Relaxed surfaces of Pt2B (P63/mmc)

Miller indices refer to the conventional cell with roughly a = 2.9 Å, c = 10.4 Å. A slab's termination, or an adsorbate's site, needn't be the most stable one. Unless it was free, the lattice is the bulk crystal's, which may come from another functional.

A (10-10) slab (10 B and 20 Pt atoms), relaxed in r2SCAN:
30
Lattice="2.9281 0 0 0 10.3325 0 0 0 25.2086" pbc="T T F"
B 0 7.749 6.97
Pt 1.464 6.347 7.3
Pt 1.464 9.152 7.3
B 1.464 2.583 7.39
Pt 0 1.216 7.842
Pt 0 3.95 7.842
B 0 2.583 9.638
Pt 0 6.312 9.693
Pt 0 9.187 9.693
B 1.464 7.749 10.373
Pt 1.464 1.236 10.545
Pt 1.464 3.93 10.545
Pt 1.464 6.355 12.104
Pt 1.464 9.144 12.104
B 1.464 2.583 12.236
B 0 7.749 12.973
Pt 0 1.188 13.105
Pt 0 3.978 13.105
Pt 0 6.402 14.663
Pt 0 9.096 14.663
B 0 2.583 14.836
Pt 1.464 1.145 15.516
Pt 1.464 4.021 15.516
B 1.464 7.749 15.571
Pt 1.464 6.383 17.366
Pt 1.464 9.116 17.366
B 0 7.749 17.818
Pt 0 1.181 17.909
Pt 0 3.986 17.909
B 1.464 2.583 18.239

A (10-10) slab with Pt4 beyond the crystal's formula (18 B and 40 Pt atoms), relaxed in r2SCAN:
58
Lattice="5.8563 0 0 0 10.3325 0 0 0 27.7445" pbc="T T F"
B 1.464 2.583 7.638
Pt 0.01 1.202 8.253
Pt 2.918 1.202 8.253
Pt 0.01 3.964 8.253
Pt 2.918 3.964 8.253
B 1.464 7.749 9.314
B 4.392 7.749 9.358
Pt 0 6.327 9.594
Pt 2.928 6.327 9.594
Pt 0 9.172 9.594
Pt 2.928 9.172 9.594
B 2.942 2.583 9.799
B 5.842 2.583 9.799
Pt 4.392 1.189 10.699
Pt 4.392 3.977 10.699
Pt 1.464 1.199 10.755
Pt 1.464 3.968 10.755
Pt 1.464 6.349 12.087
Pt 4.392 6.347 12.073
Pt 1.464 9.15 12.087
Pt 4.392 9.152 12.073
B 1.464 2.583 12.4
B 4.392 2.583 12.386
B 2.933 7.749 12.773
B 5.852 7.749 12.773
Pt 2.938 1.206 13.223
Pt 5.846 1.206 13.223
Pt 2.938 3.96 13.223
Pt 5.846 3.96 13.223
Pt 2.938 6.372 14.521
Pt 5.846 6.372 14.521
Pt 2.938 9.126 14.521
Pt 5.846 9.126 14.521
B 2.933 2.583 14.972
B 5.852 2.583 14.972
B 1.464 7.749 15.344
B 4.392 7.749 15.358
Pt 1.464 1.183 15.658
Pt 4.392 1.18 15.672
Pt 1.464 3.983 15.658
Pt 4.392 3.986 15.672
Pt 1.464 6.365 16.99
Pt 4.392 6.356 17.046
Pt 1.464 9.134 16.99
Pt 4.392 9.143 17.046
B 2.942 7.749 17.945
B 5.842 7.749 17.945
Pt 0 1.161 18.151
Pt 2.928 1.161 18.151
Pt 0 4.006 18.151
Pt 2.928 4.006 18.151
B 1.464 2.583 18.43
B 4.392 2.583 18.386
Pt 0.01 6.368 19.492
Pt 2.918 6.368 19.492
Pt 0.01 9.131 19.492
Pt 2.918 9.131 19.492
B 1.464 7.749 20.107

A (10-10) slab with Pt4 beyond the crystal's formula (16 B and 36 Pt atoms), relaxed in r2SCAN:
52
Lattice="2.9281 0 0 0 20.665 0 0 0 26.0539" pbc="T T F"
Pt 0 3.974 7.443
Pt 0 1.144 7.483
B 1.464 7.744 8.595
B 1.464 18.065 8.619
Pt 0 6.334 8.685
Pt 0 19.472 8.754
B 0 2.572 8.884
Pt 0 9.131 9.021
Pt 0 16.666 9.016
B 0 12.904 9.06
Pt 1.464 11.54 9.522
Pt 1.464 14.271 9.505
Pt 1.464 3.987 9.843
Pt 1.464 1.17 9.904
Pt 1.464 6.41 11.222
B 1.464 12.91 11.312
Pt 1.464 19.42 11.261
Pt 1.464 9.207 11.405
Pt 1.464 16.574 11.408
B 1.464 2.601 11.515
B 0 18.018 11.999
B 0 7.766 12.073
Pt 0 11.533 12.198
Pt 0 4.041 12.255
Pt 0 14.209 12.261
Pt 0 1.228 12.365
Pt 0 19.437 13.689
Pt 0 6.456 13.793
Pt 0 16.625 13.799
Pt 0 9.132 13.856
B 0 12.899 13.981
B 0 2.647 14.054
B 1.464 18.064 14.539
Pt 1.464 4.091 14.646
Pt 1.464 11.458 14.648
B 1.464 7.755 14.742
Pt 1.464 1.245 14.793
Pt 1.464 14.255 14.831
Pt 1.464 19.495 16.15
Pt 1.464 16.678 16.211
Pt 1.464 6.394 16.549
Pt 1.464 9.125 16.532
Pt 0 3.999 17.038
B 0 7.761 16.994
Pt 0 11.534 17.033
B 0 18.093 17.17
Pt 0 1.193 17.3
B 1.464 2.6 17.435
Pt 0 14.331 17.369
B 1.464 12.921 17.459
Pt 0 16.691 18.611
Pt 0 19.521 18.571
